Relaxed surfaces of CaCl2 (Pbcn)

Miller indices refer to the conventional cell with roughly a = 6.3 Å, b = 7.7 Å, c = 7.0 Å. A slab's termination, or an adsorbate's site, needn't be the most stable one. Unless it was free, the lattice is the bulk crystal's, which may come from another functional.

A (110) slab (12 Ca and 24 Cl atoms), relaxed in r2SCAN:
36
Lattice="6.9242 0 0 0 9.9067 0 0 0 28.1034" pbc="T T F"
Cl 3.01 0.201 7.551
Cl 0.452 5.155 7.551
Cl 6.363 1.496 8.481
Cl 4.023 6.449 8.481
Ca 5.301 4.006 8.655
Ca 5.085 8.96 8.655
Ca 1.75 0.832 9.828
Cl 2.935 3.301 9.791
Ca 1.712 5.785 9.828
Cl 0.527 8.254 9.791
Cl 6.44 4.595 11.003
Cl 3.946 9.548 11.003
Cl 0.54 1.203 12.314
Cl 2.923 6.156 12.314
Ca 5.212 0.073 13.389
Cl 4.015 2.558 13.416
Ca 5.175 5.026 13.389
Cl 6.372 7.512 13.416
Ca 1.712 1.853 14.714
Cl 0.552 4.32 14.687
Ca 1.75 6.806 14.714
Cl 2.91 9.274 14.687
Cl 6.385 0.723 15.79
Cl 4.002 5.676 15.79
Cl 2.978 2.284 17.101
Cl 0.484 7.238 17.101
Ca 5.174 1.093 18.276
Cl 6.397 3.578 18.312
Ca 5.212 6.047 18.276
Cl 3.989 8.531 18.312
Ca 1.839 2.873 19.448
Ca 1.623 7.826 19.448
Cl 0.561 0.43 19.622
Cl 2.901 5.383 19.622
Cl 3.915 1.724 20.552
Cl 6.472 6.678 20.552

A (111) slab (12 Ca and 24 Cl atoms), relaxed in r2SCAN:
36
Lattice="9.353 0 0 4.2268 8.9597 0 0 0 26.3543" pbc="T T F"
Cl 7.495 1.436 7.596
Cl 3.735 0.989 7.997
Cl 5.032 7.27 8.179
Cl 10.283 6.752 8.805
Ca 7.565 7.487 8.878
Ca 5.576 2.641 8.958
Cl 7.477 4.69 9.224
Ca 12.386 8.554 9.389
Ca 10.104 4.149 9.676
Cl 3.477 4.142 10.043
Cl 9.996 1.529 10.343
Cl 6.278 1.046 10.996
Cl 7.472 7.829 11.546
Cl 3.675 7.479 11.891
Cl 10.062 4.856 12.261
Ca 1.283 0.392 12.727
Ca 3.436 4.906 12.722
Cl 6.111 4.329 12.944
Cl 3.242 2.212 13.41
Ca 5.917 1.635 13.632
Ca 8.069 6.149 13.628
Cl 8.644 1.686 14.093
Cl 9.905 8.022 14.463
Cl 6.108 7.672 14.809
Cl 3.075 5.495 15.359
Cl 8.71 5.012 16.011
Cl 5.876 2.399 16.312
Ca 8.602 2.392 16.679
Ca 10.547 6.947 16.965
Cl 1.876 1.852 17.13
Ca 3.776 3.9 17.396
Ca 6.014 8.014 17.476
Cl 12.65 8.75 17.549
Cl 8.548 8.231 18.175
Cl 5.618 5.552 18.357
Cl 11.211 5.105 18.758

A (221) slab (20 Ca and 40 Cl atoms), relaxed in r2SCAN:
60
Lattice="9.9067 0 0 -3.9905 14.6761 0 0 0 27.7256" pbc="T T F"
Cl 0.272 3.135 7.612
Cl 6.474 2.688 8.811
Cl -1.578 6.216 8.759
Cl 1.252 13.869 9.052
Ca 8.944 1.553 9.311
Ca 4.03 1.485 9.424
Cl 3.359 4.155 9.388
Ca 0.726 5.071 9.386
Cl 4.634 7.635 9.44
Ca 5.927 5.354 9.492
Cl 1.531 0.384 9.676
Cl 6.24 11.367 9.794
Cl 2.468 10.675 11.023
Cl -0.369 3.387 11.191
Cl 1.194 7.107 11.202
Cl 4.294 14.417 11.211
Ca 5.013 9.552 11.275
Ca 0.049 9.565 11.603
Ca -3.163 13.192 11.631
Ca 1.839 13.295 11.626
Cl 7.532 8.403 11.828
Cl 4.602 1.093 12.003
Cl -0.647 12.14 11.986
Cl 6.195 4.744 12.102
Cl 2.548 4.122 13.419
Cl 4.325 7.817 13.364
Cl 5.605 11.39 13.364
Cl 1.202 0.539 13.56
Ca 0.04 3.008 13.873
Ca 5.023 3 13.867
Ca 1.886 6.743 13.853
Ca 6.809 6.751 13.859
Cl 0.723 9.212 14.166
Cl -0.622 5.629 14.306
Cl 7.507 1.934 14.362
Cl 2.237 13.037 14.361
Cl 5.637 5.007 15.624
Cl 7.23 8.658 15.723
Cl -1.418 12.287 15.739
Cl 4.301 1.348 15.898
Ca 1.877 0.186 16.122
Ca 6.003 11.132 16.1
Ca 1.099 11.235 16.095
Ca 6.819 0.199 16.451
Cl 0.731 2.644 16.523
Cl 2.295 6.364 16.535
Cl 3.548 10.01 16.515
Cl 5.374 13.752 16.702
Cl 1.602 13.06 17.932
Cl 0.394 9.367 18.049
Ca 5.905 4.397 18.233
Cl 7.198 2.116 18.286
Ca 1.2 4.68 18.34
Cl -1.434 5.596 18.338
Ca -2.104 8.266 18.301
Ca 2.888 8.198 18.415
Cl 6.59 10.558 18.673
Cl 5.358 7.063 18.915
Cl 3.504 3.535 18.967
Cl 1.654 6.616 20.113

A (021) slab (16 Ca and 32 Cl atoms), relaxed in r2SCAN:
48
Lattice="6.2875 0 0 0 15.8237 0 0 0 27.4857" pbc="T T F"
Cl 4.353 4.753 7.481
Cl 5.078 12.665 7.481
Cl 4.535 0.857 7.557
Cl 4.896 8.769 7.557
Ca 3.355 6.9 8.627
Ca 6.076 14.811 8.627
Ca 3.287 2.782 8.895
Ca 6.144 10.694 8.895
Cl 1.641 4.935 9.661
Cl 1.502 12.847 9.661
Cl 1.423 0.914 9.793
Cl 1.721 8.826 9.793
Cl 4.671 7.025 10.975
Cl 4.761 14.937 10.975
Cl 4.82 2.985 11.106
Cl 4.611 10.897 11.106
Ca 0.086 5.094 11.894
Ca 3.058 13.006 11.894
Ca 0.058 0.978 12.219
Ca 3.086 8.889 12.219
Cl 1.572 3.092 13.057
Cl 1.571 11.004 13.057
Cl 1.469 6.983 13.28
Cl 1.675 14.894 13.28
Cl 4.818 5.137 14.205
Cl 4.613 13.049 14.205
Cl 4.716 1.116 14.429
Cl 4.715 9.028 14.429
Ca 3.201 3.23 15.267
Ca 6.23 11.142 15.267
Ca 6.202 7.025 15.591
Ca 3.229 14.937 15.591
Cl 1.676 1.223 16.38
Cl 1.467 9.135 16.38
Cl 1.617 5.094 16.511
Cl 1.527 13.006 16.511
Cl 4.567 3.294 17.693
Cl 4.865 11.206 17.693
Cl 4.646 7.184 17.825
Cl 4.785 15.096 17.825
Ca 0.143 1.426 18.591
Ca 3 9.338 18.591
Ca 2.932 5.22 18.858
Ca 0.211 13.132 18.858
Cl 1.392 3.35 19.928
Cl 1.752 11.262 19.928
Cl 1.934 7.367 20.005
Cl 1.209 15.279 20.005
